Relaxed surfaces of Ca3V17O20 (C2/m)

Miller indices refer to the conventional cell with roughly a = 8.8 Å, b = 8.8 Å, c = 11.2 Å, beta = 101.3°. A slab's termination, or an adsorbate's site, needn't be the most stable one. Unless it was free, the lattice is the bulk crystal's, which may come from another functional.

A (001) slab with O added as an adsorbate (Ca6O41V34, net moment 2 μB), relaxed in r2SCAN+U with the first 32 atoms held:
81
Lattice="8.7753 0 0 0 8.7758 0 0 0 23.8108" pbc="T T F"
Ca 4.409 0 6.137
Ca 0.021 4.388 6.138
V 0.043 0 6.332
O 2.143 -0.001 6.315
O 0.022 2.128 6.319
O 4.409 2.26 6.318
O 2.281 4.387 6.301
V 4.43 4.387 6.33
O 6.53 4.387 6.315
O 4.409 6.516 6.319
O 0.021 6.648 6.319
O 6.668 8.775 6.302
V 2.219 2.176 6.398
V 6.607 2.211 6.399
V 2.22 6.599 6.398
V 6.606 6.564 6.399
V 6.526 -0.001 8.433
O 8.728 0 8.398
V 2.138 4.387 8.433
O 4.341 4.388 8.397
V 2.16 -0.001 8.49
O 4.346 0 8.479
O 2.175 2.194 8.489
V 4.368 2.184 8.469
O 6.563 2.191 8.489
V 8.756 2.204 8.47
V 6.547 4.387 8.491
O 8.734 4.388 8.48
O 2.176 6.579 8.488
V 4.369 6.592 8.469
O 6.563 6.582 8.49
V 8.756 6.572 8.469
O 4.402 2.116 10.606
V 6.613 2.167 10.641
O 2.088 4.381 10.603
O 2.262 0.004 10.659
Ca 8.761 0.002 10.665
V 2.215 2.22 10.678
O 0.022 2.271 10.674
Ca 4.369 4.388 10.674
O 6.636 4.39 10.679
V 8.746 4.391 10.651
O 0.004 6.51 10.656
V 2.207 6.558 10.652
V 6.592 6.606 10.669
O 4.393 6.653 10.671
V 4.377 8.771 10.658
O 6.488 8.773 10.659
V 2.177 0.033 12.828
V 4.396 2.166 12.752
O 6.615 2.182 12.797
V 2.107 4.414 12.781
O 8.685 4.395 12.843
O 2.155 6.621 12.806
V 8.737 6.572 12.843
O 4.362 8.751 12.838
O 8.75 0.015 12.932
V 0.021 2.218 12.877
O 2.209 2.222 12.922
V 6.495 4.372 12.873
V 4.349 6.572 12.866
O 6.541 6.57 12.852
V 6.535 8.773 12.885
O 4.308 4.37 13.006
O 4.554 2.223 14.752
O 2.207 4.564 14.787
V 6.644 2.204 14.883
V 6.553 6.528 14.942
V 2.197 6.664 14.894
V 0.042 0.008 15
O 2.16 0.12 14.998
O 0.127 2.162 15.029
O 6.363 4.352 15.044
O 4.369 6.403 15.029
O 8.763 6.669 14.992
O 6.676 8.763 15.017
V 2.227 2.216 15.115
V 4.174 4.189 15.122
Ca 8.758 4.422 15.209
Ca 4.423 8.772 15.211
O 3.073 3.047 16.47

A (001) slab with O added as an adsorbate (Ca6O41V34, net moment 2 μB), relaxed in r2SCAN+U with the first 32 atoms held:
81
Lattice="8.7753 0 0 0 8.7758 0 0 0 23.8108" pbc="T T F"
Ca 4.409 0 6.137
Ca 0.021 4.388 6.138
V 0.043 0 6.332
O 2.143 -0.001 6.315
O 0.022 2.128 6.319
O 4.409 2.26 6.318
O 2.281 4.387 6.301
V 4.43 4.387 6.33
O 6.53 4.387 6.315
O 4.409 6.516 6.319
O 0.021 6.648 6.319
O 6.668 8.775 6.302
V 2.219 2.176 6.398
V 6.607 2.211 6.399
V 2.22 6.599 6.398
V 6.606 6.564 6.399
V 6.526 -0.001 8.433
O 8.728 0 8.398
V 2.138 4.387 8.433
O 4.341 4.388 8.397
V 2.16 -0.001 8.49
O 4.346 0 8.479
O 2.175 2.194 8.489
V 4.368 2.184 8.469
O 6.563 2.191 8.489
V 8.756 2.204 8.47
V 6.547 4.387 8.491
O 8.734 4.388 8.48
O 2.176 6.579 8.488
V 4.369 6.592 8.469
O 6.563 6.582 8.49
V 8.756 6.572 8.469
O 2.26 0 10.639
O 2.095 4.387 10.648
O 4.402 6.659 10.645
V 4.375 0.002 10.658
O 6.485 0 10.664
O 4.397 2.12 10.658
V 2.209 2.219 10.659
V 6.596 2.168 10.66
O 0.009 2.269 10.66
Ca 4.371 4.388 10.654
O 6.646 4.387 10.657
V 8.759 4.388 10.659
O 0.012 6.506 10.662
V 2.215 6.558 10.676
V 6.6 6.606 10.659
Ca 8.757 8.774 10.659
O 4.346 0.005 12.841
O 2.167 2.201 12.835
V 4.358 2.183 12.845
O 6.555 2.187 12.836
V 8.749 2.204 12.846
V 6.545 4.388 12.825
O 8.725 4.387 12.848
V 4.351 6.598 12.822
O 6.573 6.581 12.836
V 2.159 8.765 12.795
V 2.129 4.408 12.863
O 4.342 4.385 12.908
V 0.015 6.567 12.859
O 2.184 6.584 12.856
V 6.52 8.769 12.888
O 8.726 8.775 12.92
V 2.191 2.152 14.913
V 6.571 2.207 14.924
O 4.281 6.519 14.938
V 6.565 6.555 14.914
O 2.121 8.704 14.908
O 0.005 2.116 15.001
O 4.364 2.26 15.001
V 4.37 4.407 14.969
O 6.493 4.389 14.993
O 2.237 4.512 14.966
O 0.054 6.634 14.972
V 0.019 8.757 14.984
O 6.647 8.756 15.03
Ca 8.761 4.377 15.22
Ca 4.376 8.765 15.22
V 2.152 6.608 15.251
O 2.194 6.663 16.849

A (001) slab with O added as an adsorbate (Ca6O41V34, net moment 2 μB), relaxed in r2SCAN+U with the first 32 atoms held:
81
Lattice="8.7753 0 0 0 8.7758 0 0 0 23.8108" pbc="T T F"
Ca 4.409 0 6.137
Ca 0.021 4.388 6.138
V 0.043 0 6.332
O 2.143 -0.001 6.315
O 0.022 2.128 6.319
O 4.409 2.26 6.318
O 2.281 4.387 6.301
V 4.43 4.387 6.33
O 6.53 4.387 6.315
O 4.409 6.516 6.319
O 0.021 6.648 6.319
O 6.668 8.775 6.302
V 2.219 2.176 6.398
V 6.607 2.211 6.399
V 2.22 6.599 6.398
V 6.606 6.564 6.399
V 6.526 -0.001 8.433
O 8.728 0 8.398
V 2.138 4.387 8.433
O 4.341 4.388 8.397
V 2.16 -0.001 8.49
O 4.346 0 8.479
O 2.175 2.194 8.489
V 4.368 2.184 8.469
O 6.563 2.191 8.489
V 8.756 2.204 8.47
V 6.547 4.387 8.491
O 8.734 4.388 8.48
O 2.176 6.579 8.488
V 4.369 6.592 8.469
O 6.563 6.582 8.49
V 8.756 6.572 8.469
V 4.375 0 10.66
O 6.485 -0.001 10.661
Ca 8.759 0 10.659
O 4.402 2.118 10.65
V 2.213 2.218 10.655
V 6.602 2.168 10.657
O 0.013 2.269 10.658
O 2.097 4.387 10.655
Ca 4.372 4.388 10.665
O 6.646 4.387 10.658
V 8.76 4.388 10.661
O 0.013 6.506 10.658
V 2.213 6.555 10.655
V 6.602 6.606 10.657
O 4.402 6.658 10.65
O 2.26 8.775 10.654
O 4.349 0 12.845
O 2.172 2.193 12.823
V 4.367 2.201 12.828
O 6.562 2.192 12.83
V 8.752 2.208 12.843
V 6.499 4.387 12.832
O 8.721 4.388 12.846
O 2.172 6.58 12.823
V 4.367 6.575 12.828
O 6.562 6.581 12.83
V 8.752 6.568 12.843
V 2.164 8.775 12.82
O 8.732 0 12.919
V 2.148 4.387 12.872
O 4.325 4.388 12.95
V 6.524 8.775 12.884
V 2.231 2.189 14.908
V 6.608 2.213 14.92
O 4.414 2.346 14.948
O 4.414 6.428 14.948
V 2.231 6.585 14.909
V 6.608 6.561 14.919
V 0.043 0 14.986
O 0.024 2.135 14.996
O 2.368 4.387 14.985
O 6.453 4.387 14.956
O 0.024 6.642 14.995
O 2.152 8.775 14.985
O 6.661 8.775 15.019
Ca 0.021 4.388 15.175
Ca 4.404 8.775 15.174
V 4.431 4.387 15.337
O 4.428 4.386 16.938
